Relaxed structures from a DFT study of C on Al's site next to Si on Al's site in Al2O3 (R-3c)

They can include metastable forms, forms that only their symmetry keeps from distorting, and reference structures, such as a clean host or a free molecule. Many lattices were held, and may come from another functional. Learned potentials proposed many of the starting structures, and made any amorphous part.

A supercell with the defect (30 Al, 1 C, 48 O and 1 Si atoms, charge +2), relaxed in HSE06:
80
Lattice="4.7596 8.2438 0 9.5191 0 0 4.7596 -2.7479 -8.6642" pbc="T T T"
Al 9.488 -0.016 -8.382
Al 14.28 -0.001 -8.411
Al 11.93 4.1 -8.382
Al 16.663 4.157 -8.382
O 5.697 -1.399 -7.59
O 10.39 -1.434 -7.571
O 7.828 -0.094 -7.613
O 12.601 -0.113 -7.59
O 10.227 1.469 -7.564
O 15.021 1.511 -7.59
O 12.826 2.703 -7.614
O 8.057 2.774 -7.565
O 10.274 4 -7.564
O 14.983 4.085 -7.571
O 12.706 5.591 -7.571
O 17.424 5.634 -7.614
Al 7.139 1.385 -6.741
Al 11.891 1.366 -6.741
Al 9.531 5.491 -6.741
Si 14.28 5.495 -6.565
Al 7.133 -1.358 -6.273
Al 11.919 -1.376 -6.273
Al 14.269 2.732 -6.273
Al 9.521 2.747 -6.245
O 8.802 -1.461 -5.583
O 13.524 4.228 -5.583
O 15.756 5.473 -5.584
O 4.055 -1.497 -5.417
O 6.409 0.134 -5.417
O 11.147 0.06 -5.379
O 8.571 1.399 -5.41
O 13.34 1.359 -5.417
O 11.164 2.597 -5.41
O 6.381 2.681 -5.379
O 8.828 4.244 -5.411
O 11.035 5.499 -5.378
Al 9.443 -0.034 -4.673
Al 11.967 4.071 -4.673
Al 7.151 4.204 -4.673
Al 4.761 -0.001 -4.585
Al 11.884 1.335 -4.094
Al 7.116 1.406 -4.094
Al 9.562 5.5 -4.094
O 8.089 -0.012 -3.267
O 12.624 2.889 -3.267
O 7.846 5.366 -3.267
O 3.29 -0.033 -3.243
O 10.232 1.174 -3.24
O 5.468 1.289 -3.243
O 7.8 2.918 -3.24
O 10.525 4.151 -3.24
O 5.412 4.38 -3.225
O 12.986 5.488 -3.225
C 14.279 5.495 -3.24
O 14.919 6.619 -3.225
O 10.283 6.987 -3.243
Al 4.688 2.708 -2.351
Al 9.52 2.747 -2.436
Al 7.211 6.826 -2.352
Al 11.903 6.952 -2.352
Al 4.761 -0.001 -1.924
Al 9.483 0.077 -1.847
Al 11.852 4.049 -1.847
Al 7.227 4.116 -1.846
O 1.644 -0.155 -1.108
O 6.415 -0.095 -1.086
O 4.015 1.478 -1.086
O 8.754 1.534 -1.09
O 10.955 2.69 -1.09
O 6.186 2.777 -1.108
O 3.999 4.012 -1.07
O 8.853 4.017 -1.09
O 6.425 5.575 -1.071
O 11.213 5.62 -1.109
O 8.614 6.857 -1.086
O 13.379 6.897 -1.07
Al 2.384 1.345 -0.236
Al 7.114 1.385 -0.236
Al 4.761 5.495 -0.194
Al 9.544 5.512 -0.236

A supercell with the defect (30 Al, 1 C, 48 O and 1 Si atoms, charge +2), relaxed in PBEsol:
80
Lattice="4.7596 8.2438 0 9.5191 0 0 4.7596 -2.7479 -8.6642" pbc="T T T"
Al 9.488 -0.015 -8.382
Al 14.28 -0.001 -8.412
Al 11.929 4.101 -8.383
Al 16.663 4.156 -8.383
O 5.697 -1.399 -7.592
O 10.392 -1.433 -7.57
O 7.826 -0.094 -7.614
O 12.601 -0.113 -7.591
O 10.227 1.47 -7.563
O 15.021 1.512 -7.592
O 12.827 2.702 -7.615
O 8.058 2.774 -7.564
O 10.274 3.999 -7.563
O 14.982 4.083 -7.57
O 12.704 5.594 -7.57
O 17.425 5.636 -7.614
Al 7.138 1.386 -6.74
Al 11.89 1.366 -6.74
Al 9.532 5.49 -6.74
Si 14.28 5.495 -6.565
Al 7.132 -1.356 -6.272
Al 11.921 -1.377 -6.271
Al 14.268 2.731 -6.272
Al 9.521 2.747 -6.242
O 8.801 -1.462 -5.573
O 13.525 4.228 -5.573
O 15.755 5.475 -5.573
O 4.055 -1.497 -5.417
O 6.41 0.134 -5.417
O 11.151 0.061 -5.378
O 8.571 1.399 -5.407
O 13.34 1.36 -5.416
O 11.165 2.597 -5.407
O 6.38 2.677 -5.379
O 8.828 4.244 -5.408
O 11.033 5.502 -5.377
Al 9.448 -0.035 -4.667
Al 11.966 4.076 -4.667
Al 7.148 4.2 -4.668
Al 4.761 -0.001 -4.584
Al 11.886 1.34 -4.092
Al 7.119 1.402 -4.092
Al 9.557 5.5 -4.092
O 8.089 -0.013 -3.266
O 12.625 2.89 -3.266
O 7.845 5.366 -3.266
O 3.292 -0.03 -3.243
O 10.232 1.171 -3.242
O 5.47 1.287 -3.243
O 7.798 2.92 -3.243
O 10.527 4.152 -3.242
O 5.42 4.373 -3.231
O 12.976 5.485 -3.231
C 14.279 5.495 -3.248
O 14.921 6.629 -3.231
O 10.28 6.987 -3.243
Al 4.694 2.71 -2.356
Al 9.52 2.748 -2.441
Al 7.206 6.83 -2.356
Al 11.902 6.945 -2.356
Al 4.761 -0.001 -1.921
Al 9.481 0.074 -1.847
Al 11.855 4.049 -1.847
Al 7.226 4.119 -1.847
O 1.643 -0.156 -1.108
O 6.416 -0.098 -1.084
O 4.017 1.479 -1.084
O 8.751 1.537 -1.094
O 10.954 2.687 -1.093
O 6.186 2.777 -1.107
O 4.003 4.013 -1.072
O 8.857 4.017 -1.093
O 6.422 5.578 -1.073
O 11.214 5.62 -1.109
O 8.611 6.858 -1.084
O 13.378 6.892 -1.072
Al 2.384 1.345 -0.237
Al 7.114 1.385 -0.237
Al 4.761 5.495 -0.195
Al 9.544 5.512 -0.237

A supercell with the defect (30 Al, 1 C, 48 O and 1 Si atoms, charge +2), relaxed in RPBE:
80
Lattice="4.7596 8.2438 0 9.5191 0 0 4.7596 -2.7479 -8.6642" pbc="T T T"
Al 9.488 -0.016 -8.382
Al 14.28 -0.001 -8.411
Al 11.929 4.101 -8.382
Al 16.663 4.157 -8.382
O 5.693 -1.399 -7.592
O 10.389 -1.433 -7.57
O 7.828 -0.09 -7.613
O 12.603 -0.109 -7.591
O 10.229 1.465 -7.562
O 15.023 1.508 -7.592
O 12.823 2.701 -7.614
O 8.054 2.775 -7.563
O 10.277 4.002 -7.563
O 14.985 4.086 -7.57
O 12.706 5.59 -7.57
O 17.427 5.632 -7.614
Al 7.138 1.387 -6.738
Al 11.89 1.365 -6.738
Al 9.532 5.49 -6.739
Si 14.28 5.495 -6.562
Al 7.132 -1.356 -6.271
Al 11.921 -1.377 -6.271
Al 14.268 2.731 -6.271
Al 9.521 2.747 -6.242
O 8.799 -1.461 -5.569
O 13.526 4.226 -5.569
O 15.757 5.476 -5.569
O 4.053 -1.494 -5.416
O 6.408 0.131 -5.416
O 11.149 0.057 -5.376
O 8.575 1.399 -5.405
O 13.344 1.359 -5.416
O 11.162 2.601 -5.406
O 6.378 2.681 -5.377
O 8.827 4.24 -5.406
O 11.037 5.503 -5.376
Al 9.449 -0.035 -4.666
Al 11.966 4.076 -4.666
Al 7.147 4.201 -4.666
Al 4.761 -0.001 -4.584
Al 11.886 1.34 -4.092
Al 7.119 1.402 -4.092
Al 9.556 5.5 -4.091
O 8.085 -0.013 -3.267
O 12.627 2.886 -3.266
O 7.847 5.37 -3.266
C 14.279 5.495 -3.254
O 3.287 -0.03 -3.243
O 10.234 1.175 -3.241
O 5.472 1.291 -3.243
O 7.801 2.917 -3.242
O 10.523 4.151 -3.242
O 5.421 4.369 -3.239
O 12.972 5.486 -3.238
O 14.925 6.632 -3.238
O 10.283 6.983 -3.243
Al 4.694 2.709 -2.355
Al 9.52 2.748 -2.443
Al 7.206 6.83 -2.355
Al 11.901 6.945 -2.356
Al 4.761 -0.001 -1.922
Al 9.481 0.076 -1.847
Al 11.854 4.048 -1.847
Al 7.227 4.118 -1.847
O 1.641 -0.153 -1.109
O 6.413 -0.094 -1.085
O 4.015 1.475 -1.085
O 8.749 1.534 -1.094
O 10.957 2.686 -1.093
O 6.189 2.778 -1.108
O 4 4.017 -1.072
O 8.856 4.021 -1.093
O 6.42 5.574 -1.073
O 11.213 5.616 -1.109
O 8.616 6.858 -1.085
O 13.382 6.893 -1.072
Al 2.383 1.344 -0.237
Al 7.113 1.386 -0.237
Al 4.761 5.495 -0.195
Al 9.545 5.512 -0.237

A supercell with the defect (30 Al, 1 C, 48 O and 1 Si atoms, charge +2), relaxed in r2SCAN:
80
Lattice="4.7596 8.2438 0 9.5191 0 0 4.7596 -2.7479 -8.6642" pbc="T T T"
Al 9.488 -0.014 -8.385
Al 14.28 -0.001 -8.412
Al 11.928 4.1 -8.385
Al 16.664 4.156 -8.385
O 5.695 -1.398 -7.59
O 10.392 -1.429 -7.572
O 7.829 -0.094 -7.612
O 12.602 -0.112 -7.589
O 10.228 1.469 -7.564
O 15.022 1.509 -7.59
O 12.825 2.704 -7.613
O 8.057 2.774 -7.565
O 10.274 4.001 -7.564
O 14.986 4.081 -7.572
O 12.701 5.591 -7.572
O 17.424 5.633 -7.613
Al 7.139 1.385 -6.739
Al 11.891 1.366 -6.739
Al 9.531 5.491 -6.739
Si 14.281 5.495 -6.564
Al 7.131 -1.357 -6.273
Al 11.921 -1.375 -6.273
Al 14.269 2.73 -6.273
Al 9.521 2.747 -6.246
O 8.8 -1.459 -5.579
O 13.524 4.225 -5.579
O 15.759 5.474 -5.578
O 4.054 -1.495 -5.416
O 6.408 0.133 -5.417
O 11.148 0.06 -5.379
O 8.572 1.399 -5.409
O 13.341 1.359 -5.416
O 11.163 2.598 -5.409
O 6.38 2.681 -5.379
O 8.828 4.243 -5.41
O 11.035 5.5 -5.378
Al 9.444 -0.033 -4.669
Al 11.966 4.072 -4.669
Al 7.151 4.203 -4.669
Al 4.761 -0.001 -4.583
Al 11.884 1.337 -4.095
Al 7.117 1.406 -4.095
Al 9.56 5.5 -4.095
O 8.088 -0.012 -3.267
O 12.625 2.888 -3.266
O 7.846 5.367 -3.266
O 3.289 -0.031 -3.243
O 10.233 1.174 -3.239
O 5.469 1.289 -3.243
O 7.801 2.918 -3.24
O 10.524 4.151 -3.24
O 5.415 4.375 -3.229
O 12.981 5.488 -3.229
C 14.279 5.495 -3.246
O 14.921 6.623 -3.229
O 10.282 6.986 -3.243
Al 4.69 2.708 -2.352
Al 9.52 2.747 -2.434
Al 7.21 6.827 -2.352
Al 11.902 6.95 -2.352
Al 4.761 -0.001 -1.924
Al 9.481 0.077 -1.848
Al 11.853 4.048 -1.848
Al 7.228 4.117 -1.848
O 1.642 -0.155 -1.108
O 6.415 -0.095 -1.086
O 4.015 1.477 -1.086
O 8.753 1.533 -1.09
O 10.956 2.69 -1.089
O 6.188 2.777 -1.108
O 4 4.014 -1.071
O 8.853 4.018 -1.089
O 6.423 5.575 -1.072
O 11.213 5.618 -1.109
O 8.614 6.857 -1.086
O 13.38 6.895 -1.071
Al 2.383 1.345 -0.234
Al 7.115 1.386 -0.235
Al 4.761 5.495 -0.193
Al 9.544 5.512 -0.235
